Relaxed structures from a DFT study of Al(Me-amd) adsorbed on Al-terminated θ-CuAl2(001) precovered with 10.9 Al per nm²

They can include metastable forms and reference structures, such as a clean host or a free molecule. Learned potentials proposed many of the starting structures, and made any amorphous part.

A slab (Al81C4Cu24H9N2), relaxed in rev-vdW-DF2 with the first 48 atoms held:
120
Lattice="12.0884 0 0 0 12.0884 0 0 0 27.5" pbc="T T F"
Al 3.979 0.957 6
Al 10.023 0.957 6
Al 0.957 2.065 6
Al 7.001 2.065 6
Al 5.088 3.979 6
Al 11.132 3.979 6
Al 2.065 5.088 6
Al 8.11 5.088 6
Al 3.979 7.001 6
Al 10.023 7.001 6
Al 0.957 8.11 6
Al 7.001 8.11 6
Al 5.088 10.023 6
Al 11.132 10.023 6
Al 2.065 11.132 6
Al 8.11 11.132 6
Cu 0 0 7.218
Cu 6.044 0 7.218
Cu 3.022 3.022 7.218
Cu 9.066 3.022 7.218
Cu 0 6.044 7.218
Cu 6.044 6.044 7.218
Cu 3.022 9.066 7.218
Cu 9.066 9.066 7.218
Al 2.065 0.957 8.435
Al 8.11 0.957 8.435
Al 5.088 2.065 8.435
Al 11.132 2.065 8.435
Al 0.957 3.979 8.435
Al 7.001 3.979 8.435
Al 3.979 5.088 8.435
Al 10.023 5.088 8.435
Al 2.065 7.001 8.435
Al 8.11 7.001 8.435
Al 5.088 8.11 8.435
Al 11.132 8.11 8.435
Al 0.957 10.023 8.435
Al 7.001 10.023 8.435
Al 3.979 11.132 8.435
Al 10.023 11.132 8.435
Cu 0 0 9.653
Cu 6.044 0 9.653
Cu 3.022 3.022 9.653
Cu 9.066 3.022 9.653
Cu 0 6.044 9.653
Cu 6.044 6.044 9.653
Cu 3.022 9.066 9.653
Cu 9.066 9.066 9.653
Al 3.996 1.013 10.821
Al 0.935 2.082 10.797
Al 6.968 2.071 10.839
Al 11.144 3.96 10.81
Al 8.115 5.065 10.807
Al 3.968 6.981 10.804
Al 10.046 6.99 10.806
Al 6.987 8.105 10.809
Al 5.087 10.004 10.79
Al 11.131 9.994 10.812
Al 2.068 11.173 10.758
Al 8.127 11.156 10.838
Al 10.044 0.986 10.894
Al 5.057 4.005 10.857
Al 2.065 5.081 10.882
Al 0.995 8.06 10.854
Cu 9.058 2.993 12.132
Cu 3.03 3.075 12.118
Cu 0.068 6.025 12.119
Cu 6.051 6.026 12.106
Cu 3.032 9.076 12.099
Cu 6 12.063 12.121
Cu 12.042 12.064 12.13
Cu 9.05 9.051 12.159
Al 3.793 11.271 12.947
Al 8.209 6.86 12.992
Al 6.83 9.918 13.029
Al 0.916 9.951 12.973
Al 1.965 1.082 13.086
Al 6.896 3.871 13.095
Al 10.144 5.03 13.105
Al 7.998 0.927 13.193
Al 4.959 7.984 13.183
Al 11.111 8.05 13.172
Al 9.96 11.127 13.177
Al 4.989 1.925 13.326
Al 0.858 3.85 13.252
Al 3.965 5.136 13.283
Al 2.141 7.062 13.319
Al 11.088 1.96 13.411
Al 2.883 3.014 14.83
Al 9.044 3.15 14.755
Al 0.128 5.959 14.776
Al 6.219 6.177 14.793
Al 8.733 8.995 14.752
Al 0.266 11.903 14.798
Al 3.263 9.436 14.88
Al 5.709 11.646 14.901
Al 0.721 8.711 15.291
Al 3 0.207 15.387
Al 9.511 0.552 15.432
Al 5.397 3.735 15.427
Al 8.881 5.768 15.353
Al 6.025 8.944 15.453
Al 6.99 1.693 15.728
Al 10.679 10.302 16.107
Al 10.552 7.58 16.192
H 11.122 0.127 18.04
N 10.685 10.169 18.039
N 10.517 7.846 18.101
H 10.506 5.755 18.199
C 10.594 9.027 18.732
C 10.886 11.426 18.767
C 10.463 6.61 18.889
H 9.979 11.744 19.307
H 9.523 6.519 19.458
H 11.726 11.364 19.476
H 11.314 6.522 19.583
C 10.604 9.07 20.238
H 11.642 9.044 20.611
H 10.141 9.989 20.613
H 10.075 8.216 20.67

A slab (Al81C4Cu24H9N2), relaxed in rev-vdW-DF2 with the first 48 atoms held:
120
Lattice="12.0884 0 0 0 12.0884 0 0 0 27.5" pbc="T T F"
Al 3.979 0.957 6
Al 10.023 0.957 6
Al 0.957 2.065 6
Al 7.001 2.065 6
Al 5.088 3.979 6
Al 11.132 3.979 6
Al 2.065 5.088 6
Al 8.11 5.088 6
Al 3.979 7.001 6
Al 10.023 7.001 6
Al 0.957 8.11 6
Al 7.001 8.11 6
Al 5.088 10.023 6
Al 11.132 10.023 6
Al 2.065 11.132 6
Al 8.11 11.132 6
Cu 0 0 7.218
Cu 6.044 0 7.218
Cu 3.022 3.022 7.218
Cu 9.066 3.022 7.218
Cu 0 6.044 7.218
Cu 6.044 6.044 7.218
Cu 3.022 9.066 7.218
Cu 9.066 9.066 7.218
Al 2.065 0.957 8.435
Al 8.11 0.957 8.435
Al 5.088 2.065 8.435
Al 11.132 2.065 8.435
Al 0.957 3.979 8.435
Al 7.001 3.979 8.435
Al 3.979 5.088 8.435
Al 10.023 5.088 8.435
Al 2.065 7.001 8.435
Al 8.11 7.001 8.435
Al 5.088 8.11 8.435
Al 11.132 8.11 8.435
Al 0.957 10.023 8.435
Al 7.001 10.023 8.435
Al 3.979 11.132 8.435
Al 10.023 11.132 8.435
Cu 0 0 9.653
Cu 6.044 0 9.653
Cu 3.022 3.022 9.653
Cu 9.066 3.022 9.653
Cu 0 6.044 9.653
Cu 6.044 6.044 9.653
Cu 3.022 9.066 9.653
Cu 9.066 9.066 9.653
Al 3.982 0.998 10.79
Al 0.929 2.078 10.794
Al 5.075 3.983 10.816
Al 11.141 3.959 10.833
Al 8.15 5.087 10.764
Al 3.965 6.983 10.802
Al 10.064 7.008 10.85
Al 0.977 8.07 10.818
Al 6.998 8.105 10.81
Al 5.097 10.003 10.794
Al 11.102 10.006 10.836
Al 2.047 11.161 10.772
Al 8.133 11.161 10.846
Al 10.04 0.968 10.922
Al 7.006 2.027 10.861
Al 2.061 5.081 10.879
Cu 9.076 2.979 12.143
Cu 3.047 3.08 12.107
Cu 0.064 6.029 12.128
Cu 6.044 6.033 12.08
Cu 3.048 9.091 12.1
Cu 6.001 12.056 12.112
Cu 9.063 9.051 12.177
Cu 12.03 12.03 12.157
Al 0.859 9.843 12.909
Al 3.769 11.311 12.932
Al 6.903 3.906 12.971
Al 8.211 6.815 12.977
Al 6.866 9.929 13.037
Al 1.928 1.136 13.124
Al 5.031 1.963 13.216
Al 0.89 3.818 13.245
Al 10.182 4.993 13.19
Al 4.985 7.994 13.169
Al 7.99 0.894 13.299
Al 3.966 5.146 13.261
Al 2.152 7.084 13.267
Al 11.034 7.959 13.335
Al 11.098 1.95 13.435
Al 9.943 11.128 13.372
Al 8.877 3.143 14.729
Al 3.047 3.043 14.828
Al 0.277 5.904 14.792
Al 6.168 6.106 14.769
Al 8.712 8.876 14.782
Al 0.369 11.74 14.77
Al 5.742 11.715 14.832
Al 3.3 9.484 14.878
Al 0.805 8.691 15.311
Al 3.044 0.246 15.385
Al 5.793 3.462 15.378
Al 8.795 5.75 15.394
Al 6.02 8.952 15.441
Al 9.917 0.816 15.627
Al 7.324 1.344 16.026
Al 10.644 7.448 16.128
Al 10.682 10.157 16.051
H 11.546 2.864 16.71
N 10.901 0.962 17.302
C 11.549 2.237 17.616
N 10.397 10.866 17.825
H 0.512 2.098 17.915
C 10.817 12.086 18.214
H 9.287 9.168 18.348
H 11.017 2.789 18.409
C 9.892 9.939 18.846
H 10.705 9.424 19.385
C 11.163 0.278 19.649
H 9.244 10.453 19.572
H 12.077 0.884 19.706
H 10.359 0.86 20.131
H 11.319 11.448 20.224

A slab (Al81C4Cu24H9N2), relaxed in rev-vdW-DF2 with the first 48 atoms held:
120
Lattice="12.0884 0 0 0 12.0884 0 0 0 27.5" pbc="T T F"
Al 3.979 0.957 6
Al 10.023 0.957 6
Al 0.957 2.065 6
Al 7.001 2.065 6
Al 5.088 3.979 6
Al 11.132 3.979 6
Al 2.065 5.088 6
Al 8.11 5.088 6
Al 3.979 7.001 6
Al 10.023 7.001 6
Al 0.957 8.11 6
Al 7.001 8.11 6
Al 5.088 10.023 6
Al 11.132 10.023 6
Al 2.065 11.132 6
Al 8.11 11.132 6
Cu 0 0 7.218
Cu 6.044 0 7.218
Cu 3.022 3.022 7.218
Cu 9.066 3.022 7.218
Cu 0 6.044 7.218
Cu 6.044 6.044 7.218
Cu 3.022 9.066 7.218
Cu 9.066 9.066 7.218
Al 2.065 0.957 8.435
Al 8.11 0.957 8.435
Al 5.088 2.065 8.435
Al 11.132 2.065 8.435
Al 0.957 3.979 8.435
Al 7.001 3.979 8.435
Al 3.979 5.088 8.435
Al 10.023 5.088 8.435
Al 2.065 7.001 8.435
Al 8.11 7.001 8.435
Al 5.088 8.11 8.435
Al 11.132 8.11 8.435
Al 0.957 10.023 8.435
Al 7.001 10.023 8.435
Al 3.979 11.132 8.435
Al 10.023 11.132 8.435
Cu 0 0 9.653
Cu 6.044 0 9.653
Cu 3.022 3.022 9.653
Cu 9.066 3.022 9.653
Cu 0 6.044 9.653
Cu 6.044 6.044 9.653
Cu 3.022 9.066 9.653
Cu 9.066 9.066 9.653
Al 3.969 0.986 10.802
Al 10.035 0.99 10.848
Al 0.954 2.077 10.802
Al 6.995 2.073 10.833
Al 11.156 3.946 10.798
Al 8.118 5.083 10.826
Al 3.95 6.974 10.823
Al 10.045 7.011 10.845
Al 0.975 8.083 10.844
Al 6.997 8.107 10.816
Al 5.076 10.008 10.8
Al 11.134 9.989 10.8
Al 2.063 11.152 10.766
Al 8.12 11.168 10.801
Al 5.079 4.001 10.865
Al 2.057 5.078 10.914
Cu 9.068 2.987 12.108
Cu 0.036 6.051 12.128
Cu 3.009 9.088 12.117
Cu 9.03 9.119 12.118
Cu 6.003 12.067 12.098
Cu 12.037 12.069 12.068
Cu 3.027 3.056 12.159
Cu 6.076 6.052 12.151
Al 10.054 5.01 13.034
Al 0.898 9.981 13
Al 6.876 9.97 13.036
Al 3.8 11.285 12.984
Al 1.864 1.014 13.133
Al 5.14 2.083 13.093
Al 8.268 7.005 13.095
Al 5.01 8.086 13.139
Al 9.967 11.21 13.059
Al 8.007 0.961 13.204
Al 7.025 3.966 13.227
Al 11.115 1.969 13.341
Al 0.888 3.855 13.289
Al 4.01 5.164 13.275
Al 2.057 7.104 13.334
Al 11.01 8.172 13.252
Al 11.924 6.055 14.677
Al 3.087 2.7 14.795
Al 9.131 3.01 14.845
Al 6.321 6.33 14.783
Al 0.038 11.807 14.838
Al 5.765 11.846 14.821
Al 3.226 9.323 14.872
Al 8.804 9.551 14.908
Al 6.584 2.211 15.432
Al 2.268 5.19 15.371
Al 9.021 5.677 15.399
Al 0.63 8.829 15.393
Al 6.016 9.075 15.444
Al 2.837 12.086 15.426
Al 9.444 0.242 15.475
Al 5.037 4.265 15.813
Al 10.402 7.842 16.065
N 2.424 5.503 17.267
H 0.34 5.266 17.37
N 4.7 5.089 17.528
H 6.727 4.666 17.848
C 3.553 5.578 17.995
C 1.149 5.698 17.976
H 0.904 6.762 18.129
C 5.92 5.234 18.333
H 6.25 6.285 18.398
H 1.146 5.178 18.946
H 5.79 4.829 19.349
C 3.525 6.226 19.356
H 4.426 6.833 19.505
H 2.652 6.873 19.479
H 3.506 5.467 20.155

A slab (Al81C4Cu24H9N2), relaxed in rev-vdW-DF2 with the first 48 atoms held:
120
Lattice="12.0884 0 0 0 12.0884 0 0 0 27.5" pbc="T T F"
Al 3.979 0.957 6
Al 10.023 0.957 6
Al 0.957 2.065 6
Al 7.001 2.065 6
Al 5.088 3.979 6
Al 11.132 3.979 6
Al 2.065 5.088 6
Al 8.11 5.088 6
Al 3.979 7.001 6
Al 10.023 7.001 6
Al 0.957 8.11 6
Al 7.001 8.11 6
Al 5.088 10.023 6
Al 11.132 10.023 6
Al 2.065 11.132 6
Al 8.11 11.132 6
Cu 0 0 7.218
Cu 6.044 0 7.218
Cu 3.022 3.022 7.218
Cu 9.066 3.022 7.218
Cu 0 6.044 7.218
Cu 6.044 6.044 7.218
Cu 3.022 9.066 7.218
Cu 9.066 9.066 7.218
Al 2.065 0.957 8.435
Al 8.11 0.957 8.435
Al 5.088 2.065 8.435
Al 11.132 2.065 8.435
Al 0.957 3.979 8.435
Al 7.001 3.979 8.435
Al 3.979 5.088 8.435
Al 10.023 5.088 8.435
Al 2.065 7.001 8.435
Al 8.11 7.001 8.435
Al 5.088 8.11 8.435
Al 11.132 8.11 8.435
Al 0.957 10.023 8.435
Al 7.001 10.023 8.435
Al 3.979 11.132 8.435
Al 10.023 11.132 8.435
Cu 0 0 9.653
Cu 6.044 0 9.653
Cu 3.022 3.022 9.653
Cu 9.066 3.022 9.653
Cu 0 6.044 9.653
Cu 6.044 6.044 9.653
Cu 3.022 9.066 9.653
Cu 9.066 9.066 9.653
Al 3.966 0.983 10.788
Al 0.945 2.085 10.796
Al 6.963 2.08 10.823
Al 11.145 3.954 10.832
Al 8.117 5.093 10.826
Al 3.956 6.976 10.818
Al 6.991 8.089 10.81
Al 5.085 9.994 10.802
Al 11.157 9.959 10.776
Al 2.057 11.14 10.767
Al 8.124 11.153 10.824
Al 10.046 0.992 10.868
Al 5.043 4.02 10.889
Al 2.045 5.087 10.904
Al 10.044 7.019 10.863
Al 1 8.054 10.856
Cu 9.049 2.995 12.129
Cu 3.004 3.075 12.131
Cu 6.044 6.034 12.106
Cu 0.015 6.06 12.139
Cu 3.024 9.077 12.106
Cu 9.041 9.059 12.135
Cu 6.016 12.065 12.146
Cu 12.078 12.053 12.081
Al 0.866 9.899 12.957
Al 6.847 9.893 13.029
Al 10.006 11.143 13.033
Al 3.778 11.273 12.956
Al 1.929 1.063 13.122
Al 6.961 3.932 13.115
Al 10.049 5.07 13.058
Al 8.126 6.986 13.122
Al 8.064 0.902 13.179
Al 5.025 2.003 13.159
Al 4.955 7.971 13.187
Al 11.199 1.957 13.307
Al 0.885 3.953 13.306
Al 3.943 5.167 13.332
Al 10.993 8.079 13.347
Al 2.09 7.077 13.363
Al 9.228 2.999 14.712
Al 2.868 2.956 14.83
Al 12.053 6.006 14.811
Al 8.853 9.36 14.849
Al 0.195 11.776 14.814
Al 5.742 11.783 14.815
Al 6.221 6.117 14.852
Al 3.333 9.408 14.893
Al 5.369 3.551 15.296
Al 0.806 8.732 15.341
Al 2.973 0.148 15.406
Al 9.637 0.133 15.409
Al 9.195 5.949 15.411
Al 6.077 8.934 15.439
Al 7.313 1.486 15.997
Al 10.624 7.964 16.259
Al 7.586 4.186 16.452
H 6.947 11.482 17.685
N 7.283 1.448 17.942
N 7.769 3.698 18.296
C 7.021 0.12 18.508
H 8.383 5.672 18.61
C 7.517 2.468 18.774
H 6.068 0.088 19.062
C 8.12 4.789 19.211
H 7.834 11.873 19.171
H 8.997 4.544 19.831
H 7.283 5.074 19.869
C 7.505 2.212 20.258
H 6.61 1.639 20.539
H 8.377 1.603 20.544
H 7.524 3.134 20.843

A slab (Al80Cu24), relaxed in rev-vdW-DF2 with the first 48 atoms held:
104
Lattice="12.0884 0 0 0 12.0884 0 0 0 27.5" pbc="T T F"
Al 3.979 0.957 6
Al 10.023 0.957 6
Al 0.957 2.065 6
Al 7.001 2.065 6
Al 5.088 3.979 6
Al 11.132 3.979 6
Al 2.065 5.088 6
Al 8.11 5.088 6
Al 3.979 7.001 6
Al 10.023 7.001 6
Al 0.957 8.11 6
Al 7.001 8.11 6
Al 5.088 10.023 6
Al 11.132 10.023 6
Al 2.065 11.132 6
Al 8.11 11.132 6
Cu 0 0 7.218
Cu 6.044 0 7.218
Cu 3.022 3.022 7.218
Cu 9.066 3.022 7.218
Cu 0 6.044 7.218
Cu 6.044 6.044 7.218
Cu 3.022 9.066 7.218
Cu 9.066 9.066 7.218
Al 2.065 0.957 8.435
Al 8.11 0.957 8.435
Al 5.088 2.065 8.435
Al 11.132 2.065 8.435
Al 0.957 3.979 8.435
Al 7.001 3.979 8.435
Al 3.979 5.088 8.435
Al 10.023 5.088 8.435
Al 2.065 7.001 8.435
Al 8.11 7.001 8.435
Al 5.088 8.11 8.435
Al 11.132 8.11 8.435
Al 0.957 10.023 8.435
Al 7.001 10.023 8.435
Al 3.979 11.132 8.435
Al 10.023 11.132 8.435
Cu 0 0 9.653
Cu 6.044 0 9.653
Cu 3.022 3.022 9.653
Cu 9.066 3.022 9.653
Cu 0 6.044 9.653
Cu 6.044 6.044 9.653
Cu 3.022 9.066 9.653
Cu 9.066 9.066 9.653
Al 3.975 0.995 10.804
Al 0.953 2.073 10.814
Al 6.972 2.063 10.838
Al 11.163 3.947 10.815
Al 8.133 5.106 10.799
Al 3.962 6.981 10.821
Al 10.05 7.022 10.847
Al 6.991 8.094 10.805
Al 5.077 9.999 10.799
Al 11.148 9.976 10.795
Al 2.05 11.156 10.774
Al 8.118 11.166 10.827
Al 10.043 0.993 10.864
Al 5.054 4.007 10.86
Al 2.057 5.079 10.898
Al 0.998 8.059 10.862
Cu 9.068 3.004 12.106
Cu 3.026 3.064 12.128
Cu 0.044 6.043 12.117
Cu 6.061 6.029 12.122
Cu 3.018 9.087 12.117
Cu 9.045 9.084 12.129
Cu 5.997 12.049 12.124
Cu 12.058 12.069 12.112
Al 3.742 11.313 12.949
Al 6.947 3.896 13.041
Al 10.066 5.08 13.031
Al 0.863 9.918 12.989
Al 6.816 9.87 12.997
Al 8.171 6.987 13.11
Al 9.95 11.2 13.053
Al 7.981 0.962 13.232
Al 1.877 1.136 13.196
Al 5.037 1.968 13.232
Al 4.931 7.944 13.217
Al 11.123 1.989 13.349
Al 0.915 3.91 13.333
Al 3.932 5.172 13.279
Al 11.004 8.05 13.296
Al 2.078 7.091 13.372
Al 9.065 3.107 14.743
Al 3.047 3.01 14.846
Al 12.072 5.973 14.771
Al 6.265 6.103 14.84
Al 8.842 9.379 14.796
Al 5.723 11.672 14.83
Al 0.165 11.796 14.844
Al 3.297 9.43 14.891
Al 2.984 0.178 15.419
Al 9.628 0.328 15.423
Al 5.693 3.531 15.412
Al 9.061 5.743 15.41
Al 0.745 8.702 15.371
Al 6.087 8.922 15.427
Al 7.258 1.438 15.923
Al 10.521 7.817 16.122
